Relaxed structures from a DFT study of one H2 molecule in amorphous SiOCN with 11% H (modelled as Si40O40N18C10H14)

They can include metastable forms, forms that only their symmetry keeps from distorting, and reference structures, such as a clean host or a free molecule. Many lattices were held, and may come from another functional. Learned potentials proposed many of the starting structures, and made any amorphous part.

A cell of the film with one added H2 (10 C, 16 H, 18 N, 40 O and 40 Si atoms), relaxed in r2SCAN+rVV10:
124
Lattice="11.5978 0.2171 0.1081 0.2184 11.4868 0.0479 0.108 0.0469 11.7764" pbc="T T T"
O 9.176 3.058 0.123
H 1.151 9.425 0.079
Si 4.7 10.039 0.149
Si 2.886 4.262 0.174
Si 7.198 6.719 0.243
N 6.409 10.636 0.161
H 0.886 10.092 0.286
O 1.509 5.126 0.381
Si 4.392 6.965 0.363
O 4.78 1.913 0.68
N 8.318 5.53 0.768
O 11.505 2.354 0.933
Si 6.091 2.781 1.067
O 5.855 6.908 1.161
O 3.053 7.164 1.205
O 7.15 1.562 1.374
Si 0.533 5.574 1.624
O 4.061 9.754 1.622
Si 7.114 11.438 1.59
O 3.202 3.733 1.677
O 11.718 7.374 1.772
N 10.842 4.679 2.018
O 8.613 10.889 2.063
Si 9.171 5.106 2.184
O 5.799 3.832 2.298
Si 11.369 3.07 2.433
O 8.389 3.796 2.781
Si 2.781 6.877 2.767
O 10.833 9.461 2.861
O 6.127 11.244 2.878
Si 0.368 8.099 3.009
O 1.233 2.794 3.056
Si 2.423 3.923 3.082
C 1.604 5.517 3.096
O 8.163 8.6 3.056
Si 9.248 9.833 3.121
N 2.104 8.434 3.219
Si 3.52 9.521 3.167
O 4.622 1.951 3.331
O 9.243 6.317 3.252
O 4.25 6.434 3.279
H 2.48 0.386 3.417
H 5.865 9.216 3.537
O 10.358 2.442 3.552
Si 5.076 3.451 3.719
Si 4.845 0.464 3.868
Si 8.228 7.287 4.035
C 3.379 11.167 3.958
Si 8.888 2.977 4.106
C 5.024 8.847 4.132
N 3.588 4.065 4.33
N 6.839 6.358 4.439
Si 5.239 7.062 4.409
H 7.992 0.653 4.469
O 11.641 7.437 4.509
Si 0.78 5.765 4.698
O 9.364 10.333 4.686
C 8.129 1.572 5.036
N 6.147 3.583 5.047
H 3.059 11.056 5.002
H 5.082 9.37 5.096
O 5.525 0.737 5.333
N 8.75 4.255 5.303
O 11.387 4.791 5.327
O 8.837 7.916 5.391
Si 7.17 4.946 5.517
Si 3.497 5.09 5.744
H 8.926 1.339 5.76
Si 6.485 2 5.797
O 1.979 5.707 5.824
N 4.529 6.481 5.863
Si 9.381 9.334 5.979
Si 10.074 4.617 6.278
H 11.795 8.713 6.404
O 9.764 6.061 6.877
O 6.491 8.121 6.923
O 3.988 4.181 7.007
C 10.877 8.843 6.979
O 8.318 9.925 7.087
Si 5.533 6.822 7.201
N 6.102 2.338 7.442
O 10.156 3.458 7.448
C 6.702 5.36 7.356
Si 5.471 3.958 7.698
Si 10.315 7.259 7.833
H 11.059 9.581 7.773
Si 7.537 8.808 7.989
O 4.729 7.306 8.554
N 11.455 6.363 8.795
C 8.747 7.628 8.775
Si 6.645 1.649 8.938
Si 9.496 3.208 8.942
Si 7.809 5.968 8.907
H 0.781 6.533 8.868
O 8.07 2.446 9.077
H 11.557 2.151 9.329
O 5.115 4.142 9.259
O 7.36 11.636 9.258
N 6.59 9.252 9.371
C 9.036 4.832 9.728
Si 5.591 7.924 9.829
H 9.765 10.617 9.76
O 5.344 1.706 9.91
N 10.701 2.308 9.858
H 2.747 3.106 9.953
Si 10.61 5.752 10.175
C 6.595 6.373 10.316
Si 7.373 10.45 10.388
Si 9.208 8.24 10.539
Si 5.599 4.864 10.611
C 9.237 10.088 10.558
N 3.004 2.886 10.916
O 11.338 4.576 11.032
O 10.359 7.154 11.024
Si 4.193 1.585 11.053
H 2.926 11.214 11.081
N 4.67 8.468 11.16
N 3.923 11.399 11.176
Si 10.84 3.044 11.409
Si 8.302 4.291 11.382
N 6.663 3.776 11.473
N 4.221 5.426 11.45
H 9.61 10.446 11.525
O 8.099 8.151 11.769

A cell of the film with one added H2 (10 C, 16 H, 18 N, 40 O and 40 Si atoms), relaxed in r2SCAN+rVV10:
124
Lattice="11.5978 0.2171 0.1081 0.2184 11.4868 0.0479 0.108 0.0469 11.7764" pbc="T T T"
O 9.191 3.017 0.1
Si 4.715 9.999 0.125
N 6.423 10.598 0.138
Si 2.901 4.224 0.15
Si 7.214 6.679 0.22
Si 4.41 6.925 0.341
O 1.524 5.089 0.356
O 4.795 1.875 0.656
N 8.334 5.49 0.745
O 11.521 2.317 0.91
Si 6.106 2.742 1.044
O 5.872 6.867 1.14
O 3.073 7.122 1.184
O 7.164 1.523 1.352
Si 0.549 5.536 1.6
O 4.07 9.719 1.596
Si 7.128 11.399 1.568
O 3.217 3.696 1.654
O 11.733 7.336 1.748
N 10.858 4.641 1.995
O 8.627 10.851 2.042
Si 9.187 5.066 2.161
O 5.814 3.792 2.275
Si 11.385 3.032 2.411
Si 2.797 6.838 2.745
O 8.404 3.757 2.759
O 10.849 9.423 2.834
O 6.14 11.205 2.854
O 1.249 2.755 3.032
Si 0.383 8.061 2.986
O 8.179 8.562 3.035
Si 2.438 3.885 3.059
C 1.618 5.479 3.073
Si 3.534 9.482 3.143
Si 9.264 9.794 3.097
O 9.258 6.278 3.229
N 2.118 8.396 3.196
O 4.635 1.912 3.308
O 4.264 6.394 3.261
H 2.493 0.346 3.402
O 10.374 2.405 3.53
H 5.88 9.167 3.499
Si 5.091 3.412 3.696
Si 4.859 0.425 3.845
C 3.394 11.127 3.938
Si 8.243 7.248 4.013
Si 8.904 2.938 4.084
C 5.042 8.807 4.103
N 3.602 4.026 4.308
H 8.01 0.614 4.449
N 6.854 6.319 4.418
Si 5.254 7.023 4.388
O 11.655 7.398 4.485
Si 0.794 5.726 4.674
O 9.385 10.292 4.663
C 8.146 1.533 5.015
N 6.162 3.544 5.024
H 3.078 11.012 4.982
H 5.111 9.338 5.062
O 5.54 0.698 5.309
N 8.765 4.217 5.281
O 11.402 4.752 5.303
O 8.855 7.875 5.37
Si 7.185 4.908 5.495
H 8.942 1.303 5.74
Si 3.511 5.053 5.722
Si 6.501 1.961 5.774
O 1.994 5.67 5.8
N 4.544 6.444 5.842
Si 9.399 9.294 5.957
Si 10.09 4.576 6.255
H 11.813 8.671 6.383
O 9.784 6.02 6.857
O 6.506 8.083 6.901
O 4.003 4.143 6.985
C 10.895 8.802 6.958
O 8.335 9.885 7.064
Si 5.547 6.784 7.18
C 6.717 5.321 7.333
N 6.117 2.299 7.419
O 10.172 3.417 7.425
Si 5.486 3.919 7.675
Si 10.332 7.219 7.813
H 11.077 9.54 7.752
Si 7.553 8.769 7.966
O 4.744 7.269 8.533
N 11.473 6.326 8.775
C 8.763 7.589 8.752
Si 6.659 1.609 8.915
Si 9.512 3.167 8.919
Si 7.825 5.928 8.884
H 0.784 6.522 8.872
O 8.085 2.407 9.053
O 5.13 4.101 9.236
O 7.377 11.597 9.236
H 11.572 2.11 9.306
N 6.606 9.213 9.348
C 9.052 4.791 9.704
H 9.78 10.575 9.735
N 10.717 2.268 9.835
Si 5.609 7.885 9.807
O 5.358 1.665 9.886
H 2.754 3.065 9.931
Si 10.625 5.712 10.153
C 6.612 6.334 10.293
Si 7.389 10.411 10.365
Si 9.223 8.2 10.516
C 9.254 10.048 10.535
Si 5.614 4.825 10.588
H 1.773 8.704 10.595
N 3.018 2.848 10.893
Si 4.207 1.546 11.03
O 11.352 4.536 11.01
O 10.372 7.113 11.003
H 1.154 8.505 10.963
N 4.691 8.428 11.139
H 2.936 11.179 11.067
N 3.935 11.36 11.153
Si 10.855 3.003 11.387
Si 8.318 4.251 11.358
N 4.238 5.387 11.427
N 6.678 3.736 11.45
H 9.628 10.409 11.501
O 8.114 8.111 11.747

A cell of the film with one added H2 (10 C, 16 H, 18 N, 40 O and 40 Si atoms), relaxed in r2SCAN+rVV10:
124
Lattice="11.5978 0.2171 0.1081 0.2184 11.4868 0.0479 0.108 0.0469 11.7764" pbc="T T T"
O 9.18 3.074 0.127
Si 2.887 4.272 0.18
Si 4.699 10.051 0.157
N 6.406 10.65 0.168
Si 7.198 6.734 0.251
O 1.511 5.137 0.389
Si 4.394 6.976 0.373
O 4.785 1.923 0.686
N 8.319 5.546 0.775
O 11.51 2.376 0.936
Si 6.094 2.793 1.074
O 5.856 6.921 1.172
O 3.054 7.174 1.213
O 7.153 1.575 1.382
Si 0.534 5.588 1.631
O 4.057 9.769 1.63
Si 7.114 11.451 1.597
O 3.204 3.743 1.682
O 11.718 7.388 1.781
N 10.843 4.695 2.025
O 8.613 10.901 2.065
Si 9.172 5.121 2.191
O 5.801 3.846 2.302
Si 11.37 3.086 2.438
O 8.389 3.811 2.786
Si 2.781 6.89 2.775
O 10.831 9.472 2.87
O 6.129 11.255 2.885
Si 0.368 8.111 3.02
O 1.234 2.807 3.061
Si 2.424 3.936 3.086
C 1.605 5.529 3.104
O 8.16 8.613 3.058
Si 9.246 9.845 3.123
N 2.103 8.448 3.227
Si 3.519 9.534 3.177
O 4.628 1.962 3.334
O 9.242 6.332 3.261
O 4.249 6.448 3.288
H 2.481 0.401 3.43
H 5.864 9.225 3.544
O 10.359 2.457 3.555
Si 5.08 3.463 3.723
Si 4.847 0.476 3.874
Si 8.224 7.302 4.04
C 3.381 11.181 3.968
Si 8.889 2.991 4.11
C 5.023 8.86 4.14
N 3.59 4.075 4.333
N 6.837 6.371 4.445
Si 5.237 7.075 4.419
H 7.993 0.668 4.47
O 11.644 7.448 4.52
Si 0.781 5.774 4.706
O 9.354 10.349 4.687
C 8.132 1.585 5.039
N 6.15 3.595 5.05
H 3.064 11.07 5.012
H 5.084 9.385 5.104
O 5.527 0.75 5.339
N 8.749 4.269 5.308
O 11.385 4.804 5.334
O 8.829 7.934 5.396
Si 7.169 4.96 5.522
Si 3.5 5.096 5.749
H 8.929 1.351 5.761
Si 6.489 2.012 5.801
O 1.98 5.707 5.834
N 4.525 6.492 5.872
Si 9.368 9.355 5.983
Si 10.071 4.633 6.283
H 11.78 8.732 6.406
O 9.757 6.078 6.879
O 6.48 8.136 6.928
O 4.001 4.177 7.001
C 10.863 8.866 6.982
O 8.303 9.943 7.089
Si 5.528 6.833 7.21
N 6.111 2.351 7.447
C 6.702 5.375 7.361
O 10.155 3.476 7.455
Si 5.478 3.968 7.703
Si 10.296 7.282 7.834
H 11.047 9.603 7.775
Si 7.524 8.827 7.993
O 4.727 7.316 8.566
H 2.208 5.173 8.832
N 11.437 6.398 8.798
C 8.734 7.648 8.779
Si 6.649 1.662 8.945
Si 9.497 3.225 8.949
Si 7.805 5.984 8.913
H 0.749 6.591 8.886
O 8.074 2.459 9.089
H 11.562 2.179 9.331
O 5.122 4.154 9.265
H 2.733 5.491 9.258
O 7.362 11.649 9.263
N 6.581 9.27 9.378
C 9.033 4.849 9.733
Si 5.59 7.937 9.838
H 9.758 10.633 9.763
O 5.346 1.718 9.915
N 10.707 2.329 9.862
H 2.757 3.123 9.959
Si 10.604 5.774 10.179
C 6.594 6.387 10.325
Si 7.368 10.465 10.394
Si 9.201 8.258 10.543
Si 5.603 4.876 10.62
C 9.233 10.104 10.562
N 3.009 2.896 10.923
O 11.336 4.6 11.036
O 10.351 7.173 11.031
Si 4.196 1.597 11.06
H 2.927 11.229 11.074
N 4.67 8.479 11.171
N 3.923 11.411 11.183
Si 10.844 3.066 11.414
Si 8.304 4.307 11.388
N 6.666 3.788 11.48
N 4.225 5.436 11.46
H 9.606 10.463 11.529
O 8.094 8.168 11.775

A cell of the film with one added H2 (10 C, 16 H, 18 N, 40 O and 40 Si atoms), relaxed in r2SCAN+rVV10:
124
Lattice="11.5815 -0.0167 -0.0418 -0.0167 11.3919 0.1708 -0.0417 0.1703 11.4235" pbc="T T T"
Si 0.805 3.095 0.305
Si 3.91 7.577 0.279
Si 6.081 5.608 0.437
O 5.464 7.096 0.457
N 6.763 2.419 0.743
Si 4.004 10.447 0.66
O 5.378 11.362 0.762
Si 5.273 1.574 0.959
Si 11.053 5.586 1.008
O 0.932 6.275 1.021
N 1.985 2.105 1.058
N 11.376 3.898 1.357
N 3 4.662 1.71
N 3.087 7.475 1.785
Si 7.235 3.531 2.036
O 8.84 3.616 1.96
N 6.429 5.07 2.014
Si 2.096 6.101 2.186
Si 2.866 2.974 2.308
N 10.302 6.415 2.295
H 9.284 6.463 2.307
N 3.693 10.138 2.309
H 6.189 8.212 2.417
H 11.236 1.147 2.626
Si 10.306 3.274 2.576
C 4.404 1.791 2.735
Si 3.803 8.498 2.921
N 10.563 1.685 3.176
C 5.522 7.84 3.209
Si 3.645 0.086 3.258
Si 6.002 6.005 3.423
O 6.921 2.968 3.512
O 1.953 3.173 3.646
O 10.453 4.282 3.836
Si 10.946 5.842 3.789
O 2.156 0.381 3.908
C 1.298 5.965 3.921
O 4.895 5.008 4.143
H 5.927 8.298 4.122
Si 5.73 2.173 4.264
N 2.856 8.469 4.314
H 7.908 7.183 4.354
O 6.425 0.742 4.598
H 8.112 5.437 4.596
C 7.387 6.256 4.608
Si 10.245 0.922 4.692
Si 1.719 4.312 4.803
O 4.324 10.745 4.751
O 8.939 11.326 4.878
O 10.207 6.49 5.064
Si 1.793 7.381 5.064
O -0.008 0.157 5.267
Si 1.592 0.128 5.425
Si 3.498 9.547 5.462
H 11.054 3.6 5.581
O 0.465 8.152 5.612
O 3.055 4.301 5.731
Si 4.634 4.545 5.695
Si 7.5 11.362 5.683
O 9.819 1.947 5.873
N 5.459 2.967 5.855
N 7.19 9.708 5.918
C 0.445 3.844 6.026
H 6.202 9.458 6.01
O 2.176 10.122 6.185
Si 10.739 7.466 6.26
O 4.574 8.727 6.342
H 0.862 2.903 6.42
Si 6.802 6.243 6.364
O 2.597 6.983 6.447
O 2.205 1.109 6.581
N 5.095 5.983 6.619
O 9.623 8.59 6.579
O 7.39 4.813 6.828
Si 4.076 7.312 7.071
Si 8.109 8.859 7.084
C 7.488 0.853 7.213
O 7.31 7.459 7.314
Si 9.22 1.707 7.366
Si 5.954 2.086 7.391
Si 0.298 4.785 7.587
C 11.072 6.416 7.721
O 4.568 1.324 7.813
O 8.974 3.179 7.897
Si 3.006 0.852 8.012
O 1.84 4.931 8.092
Si 7.784 4.183 8.236
H 10.088 6.252 8.175
O 10.488 1.186 8.353
H 0.09 6.974 8.508
O 8.217 9.733 8.467
N 4.084 7.969 8.648
H 0.626 9.717 8.561
H 11.475 9.821 8.6
O 11.365 3.654 8.661
O 3.205 10.688 8.693
O 3.902 3.853 8.814
Si 7.237 11.008 8.852
C 6.514 3.096 9.046
O 8.52 5.396 9.018
Si 2.304 3.754 9.086
O 5.75 10.312 9.054
C 1.947 1.886 9.194
Si 0.033 2.124 9.188
H 3.678 7.329 9.335
Si 4.289 9.581 9.28
Si 4.991 3.513 9.966
H 8.985 0.424 10.164
C 7.889 0.526 10.233
Si 7.518 2.354 10.559
Si 8.794 5.082 10.57
O 8.756 3.447 10.706
N 1.886 4.216 10.699
O 11.401 2.247 10.768
O 3.049 6.623 10.86
Si 2.692 1.652 10.977
N 4.304 2.261 10.987
N 4.892 4.834 11.029
N 4.035 9.293 11.005
O 10.158 5.79 11.054
O 7.52 5.785 11.237
H 7.578 11.361 11.302
Si 3.191 5.076 11.426
O 2.746 11.466 11.446

A cell of the film with one added H2 (10 C, 16 H, 18 N, 40 O and 40 Si atoms), relaxed in r2SCAN+rVV10:
124
Lattice="11.5815 -0.0167 -0.0418 -0.0167 11.3919 0.1708 -0.0417 0.1703 11.4235" pbc="T T T"
Si 0.808 3.083 0.308
Si 3.911 7.567 0.283
Si 6.081 5.597 0.441
O 5.466 7.086 0.458
N 6.768 2.409 0.747
Si 4.006 10.437 0.665
O 5.381 11.35 0.769
Si 5.277 1.563 0.963
Si 11.053 5.575 1.014
O 0.931 6.268 1.028
N 1.989 2.094 1.062
N 11.376 3.887 1.358
N 2.999 4.652 1.715
N 3.09 7.465 1.791
Si 7.237 3.524 2.039
O 8.841 3.622 1.959
N 6.428 5.06 2.018
Si 2.097 6.092 2.191
Si 2.867 2.963 2.313
H 9.282 6.437 2.319
N 10.302 6.4 2.305
N 3.694 10.129 2.314
H 6.19 8.199 2.419
H 11.535 9.47 2.44
H 11.128 1.084 2.573
Si 10.305 3.263 2.576
H 0.589 9.868 2.574
C 4.408 1.782 2.739
Si 3.806 8.488 2.926
N 10.541 1.669 3.17
C 5.524 7.83 3.213
Si 3.65 0.078 3.263
Si 6.002 5.994 3.427
O 6.927 2.959 3.515
O 1.954 3.163 3.651
O 10.462 4.262 3.839
Si 10.949 5.825 3.796
O 2.16 0.373 3.908
C 1.3 5.955 3.926
O 4.895 4.997 4.146
H 5.932 8.288 4.125
Si 5.736 2.164 4.266
N 2.86 8.459 4.32
H 7.911 7.169 4.357
O 6.431 0.733 4.598
H 8.112 5.422 4.6
C 7.389 6.242 4.611
Si 10.243 0.913 4.694
Si 1.721 4.302 4.809
O 4.325 10.737 4.758
O 8.946 11.306 4.889
O 10.21 6.468 5.075
Si 1.793 7.372 5.068
O -0.005 0.16 5.273
Si 1.595 0.124 5.426
Si 3.497 9.539 5.467
H 11.055 3.591 5.592
O 0.463 8.14 5.613
O 3.057 4.289 5.737
Si 4.635 4.534 5.698
Si 7.503 11.351 5.687
O 9.815 1.943 5.87
N 5.463 2.957 5.858
N 7.189 9.698 5.92
C 0.447 3.837 6.034
H 6.201 9.449 6.014
O 2.173 10.115 6.187
Si 10.739 7.453 6.264
O 4.572 8.721 6.349
H 0.865 2.897 6.43
Si 6.802 6.232 6.367
O 2.597 6.975 6.452
O 2.213 1.102 6.582
N 5.095 5.973 6.621
O 9.623 8.577 6.582
O 7.392 4.804 6.834
Si 4.077 7.302 7.075
Si 8.109 8.85 7.085
C 7.491 0.843 7.217
O 7.309 7.45 7.312
Si 9.224 1.698 7.366
Si 5.958 2.076 7.394
Si 0.303 4.78 7.596
C 11.085 6.416 7.733
O 4.573 1.313 7.818
O 8.978 3.169 7.901
Si 3.01 0.842 8.014
O 1.846 4.922 8.097
Si 7.788 4.174 8.241
H 10.108 6.261 8.204
O 10.496 1.178 8.35
H 0.121 6.977 8.502
O 8.214 9.721 8.469
O 11.368 3.649 8.669
N 4.089 7.957 8.653
O 3.205 10.678 8.696
O 3.907 3.841 8.817
Si 7.237 10.997 8.856
O 8.527 5.386 9.022
C 6.518 3.087 9.05
Si 2.309 3.743 9.09
O 5.75 10.304 9.061
C 1.951 1.876 9.196
Si 0.037 2.117 9.19
H 3.687 7.317 9.341
Si 4.288 9.571 9.283
Si 4.995 3.503 9.97
H 8.988 0.414 10.164
C 7.893 0.515 10.236
Si 7.521 2.344 10.562
Si 8.797 5.07 10.576
O 8.762 3.434 10.709
N 1.889 4.205 10.703
O 11.404 2.234 10.771
O 3.049 6.613 10.866
Si 2.696 1.642 10.98
N 4.309 2.249 10.99
N 4.892 4.822 11.034
N 4.034 9.283 11.01
O 10.157 5.784 11.061
O 7.52 5.768 11.241
H 7.584 11.35 11.305
Si 3.191 5.066 11.431
O 2.748 11.456 11.451

A cell of the film with one added H2 (10 C, 16 H, 18 N, 40 O and 40 Si atoms), relaxed in r2SCAN+rVV10:
124
Lattice="11.5815 -0.0167 -0.0418 -0.0167 11.3919 0.1708 -0.0417 0.1703 11.4235" pbc="T T T"
Si 0.802 3.094 0.304
Si 3.906 7.575 0.279
Si 6.076 5.603 0.438
O 5.461 7.093 0.457
N 6.761 2.416 0.742
H 8.003 8.492 0.674
Si 4.004 10.444 0.66
O 5.377 11.359 0.762
Si 5.271 1.571 0.958
Si 11.049 5.585 1.008
O 0.929 6.273 1.02
N 1.982 2.103 1.058
H 8.434 8.838 1.176
N 11.372 3.897 1.356
N 2.996 4.66 1.709
N 3.083 7.473 1.785
Si 7.232 3.528 2.035
O 8.837 3.616 1.959
N 6.423 5.064 2.014
Si 2.093 6.098 2.185
Si 2.863 2.972 2.308
N 10.303 6.415 2.297
H 9.285 6.482 2.305
N 3.692 10.135 2.309
H 6.184 8.206 2.425
H 11.235 1.146 2.623
Si 10.303 3.272 2.574
C 4.401 1.789 2.734
Si 3.8 8.494 2.922
N 10.559 1.682 3.172
C 5.515 7.833 3.213
Si 3.642 0.083 3.257
Si 5.996 5.999 3.422
O 6.919 2.963 3.511
O 1.949 3.171 3.645
O 10.452 4.277 3.835
Si 10.942 5.838 3.79
O 2.152 0.38 3.904
C 1.295 5.962 3.921
O 4.89 5.001 4.141
H 5.92 8.288 4.128
Si 5.727 2.17 4.263
H 7.905 7.174 4.347
N 2.849 8.469 4.313
O 6.421 0.738 4.596
H 8.108 5.427 4.592
C 7.384 6.247 4.604
Si 10.241 0.922 4.689
Si 1.716 4.309 4.803
O 4.318 10.745 4.753
O 8.936 11.324 4.871
O 10.202 6.483 5.067
Si 1.789 7.378 5.064
O -0.011 0.16 5.266
Si 1.59 0.129 5.422
Si 3.491 9.546 5.462
H 11.049 3.601 5.582
O 0.459 8.147 5.611
O 3.051 4.296 5.733
Si 4.63 4.541 5.694
Si 7.498 11.36 5.68
O 9.814 1.946 5.871
N 5.457 2.963 5.854
N 7.188 9.706 5.913
C 0.441 3.844 6.027
H 6.2 9.456 6.004
O 2.168 10.121 6.185
Si 10.734 7.462 6.259
O 4.568 8.726 6.341
H 0.856 2.902 6.421
Si 6.799 6.238 6.36
O 2.594 6.98 6.447
O 2.204 1.108 6.579
N 5.092 5.98 6.616
O 9.622 8.589 6.581
O 7.389 4.81 6.828
Si 4.074 7.309 7.07
Si 8.105 8.858 7.081
C 7.486 0.849 7.212
O 7.307 7.457 7.305
Si 9.218 1.703 7.365
Si 5.952 2.083 7.39
Si 0.296 4.785 7.588
C 11.073 6.418 7.725
O 4.567 1.32 7.813
O 8.972 3.175 7.9
Si 3.004 0.849 8.01
O 1.838 4.929 8.092
Si 7.782 4.181 8.236
H 10.092 6.258 8.187
O 10.49 1.183 8.349
H 0.1 6.978 8.504
O 8.206 9.727 8.467
N 4.086 7.965 8.647
O 11.363 3.654 8.662
O 3.199 10.685 8.692
O 3.9 3.848 8.812
Si 7.232 11.005 8.852
C 6.512 3.094 9.045
O 8.518 5.394 9.018
Si 2.302 3.751 9.085
O 5.744 10.313 9.056
C 1.945 1.883 9.192
Si 0.031 2.123 9.186
H 3.684 7.324 9.335
Si 4.284 9.579 9.278
Si 4.989 3.51 9.965
H 8.982 0.42 10.164
C 7.887 0.524 10.232
Si 7.516 2.352 10.557
Si 8.791 5.08 10.571
O 8.754 3.444 10.706
N 1.884 4.214 10.698
O 11.398 2.244 10.767
O 3.045 6.621 10.86
Si 2.69 1.649 10.977
N 4.302 2.259 10.987
N 4.888 4.831 11.028
N 4.031 9.29 11.005
O 10.153 5.792 11.055
O 7.516 5.781 11.239
H 7.575 11.359 11.3
Si 3.187 5.074 11.425
O 2.745 11.464 11.448

A cell of the film with one added H2 (10 C, 16 H, 18 N, 40 O and 40 Si atoms), relaxed in r2SCAN+rVV10:
124
Lattice="11.5815 -0.0167 -0.0418 -0.0167 11.3919 0.1708 -0.0417 0.1703 11.4235" pbc="T T T"
Si 0.806 3.101 0.326
Si 3.911 7.582 0.301
Si 6.082 5.613 0.459
O 5.465 7.101 0.478
Si 4.005 10.452 0.682
N 6.765 2.424 0.764
O 5.379 11.368 0.783
Si 5.274 1.579 0.98
Si 11.053 5.592 1.031
O 0.932 6.282 1.044
N 1.986 2.111 1.08
N 11.376 3.904 1.378
N 3 4.668 1.732
N 3.089 7.48 1.807
O 8.841 3.623 1.981
N 6.43 5.075 2.036
Si 7.237 3.536 2.058
Si 2.097 6.107 2.208
Si 2.866 2.979 2.33
N 10.303 6.419 2.32
H 9.284 6.467 2.332
N 3.694 10.144 2.331
H 6.19 8.217 2.439
H 11.228 1.146 2.641
Si 10.307 3.279 2.597
C 4.405 1.797 2.757
Si 3.805 8.503 2.942
N 10.561 1.689 3.195
C 5.523 7.846 3.23
Si 3.646 0.092 3.28
Si 6.003 6.01 3.444
O 6.923 2.973 3.533
O 1.952 3.179 3.668
Si 10.947 5.846 3.813
O 2.157 0.388 3.929
O 10.456 4.284 3.858
C 1.299 5.971 3.943
H 5.929 8.303 4.143
O 4.896 5.013 4.164
Si 5.731 2.179 4.285
N 2.858 8.474 4.336
H 7.909 7.19 4.375
O 6.426 0.749 4.619
H 8.115 5.444 4.619
C 7.389 6.261 4.629
Si 10.245 0.929 4.713
Si 1.719 4.318 4.826
O 4.324 10.751 4.773
O 8.941 11.331 4.901
O 10.208 6.489 5.091
Si 1.793 7.387 5.086
O -0.007 0.166 5.29
Si 1.594 0.135 5.446
Si 3.498 9.554 5.483
H 11.055 3.606 5.606
O 0.463 8.158 5.629
Si 4.634 4.551 5.716
Si 7.501 11.369 5.704
O 3.055 4.306 5.753
O 9.819 1.956 5.892
N 5.461 2.973 5.876
N 7.19 9.716 5.936
H 6.202 9.465 6.028
C 0.446 3.852 6.05
O 2.176 10.128 6.206
Si 10.74 7.471 6.281
H 0.865 2.912 6.445
Si 6.8 6.251 6.383
O 4.573 8.735 6.365
O 2.596 6.99 6.47
O 2.207 1.115 6.603
N 5.094 5.99 6.639
O 9.624 8.596 6.6
O 7.388 4.822 6.85
Si 4.075 7.319 7.093
Si 8.108 8.867 7.101
C 7.489 0.86 7.234
O 7.308 7.468 7.329
Si 9.22 1.715 7.385
Si 5.955 2.093 7.412
Si 0.3 4.795 7.611
C 11.081 6.429 7.748
O 4.57 1.329 7.835
O 8.975 3.188 7.915
Si 3.007 0.858 8.033
O 1.843 4.937 8.114
H 10.101 6.271 8.213
Si 7.785 4.192 8.258
O 10.488 1.196 8.373
H 0.111 6.99 8.523
O 8.218 9.74 8.485
H 11.486 9.869 8.548
O 11.366 3.664 8.684
N 4.086 7.974 8.67
O 3.207 10.694 8.716
O 3.904 3.857 8.835
H 0.626 9.775 8.75
Si 7.238 11.014 8.873
O 8.523 5.403 9.04
C 6.516 3.103 9.068
Si 2.306 3.759 9.107
O 5.752 10.317 9.075
C 1.948 1.891 9.214
Si 0.033 2.132 9.208
Si 4.291 9.586 9.301
H 3.681 7.334 9.357
Si 4.993 3.519 9.988
H 8.987 0.431 10.181
C 7.891 0.532 10.254
Si 7.52 2.36 10.58
Si 8.796 5.087 10.592
O 8.759 3.452 10.726
N 1.888 4.222 10.721
O 11.401 2.255 10.789
O 3.049 6.629 10.882
Si 2.693 1.658 10.998
N 4.306 2.266 11.008
N 4.035 9.299 11.027
N 4.892 4.839 11.052
O 10.158 5.798 11.077
O 7.521 5.787 11.259
H 7.583 11.366 11.323
Si 3.191 5.082 11.448
O 2.748 11.472 11.467
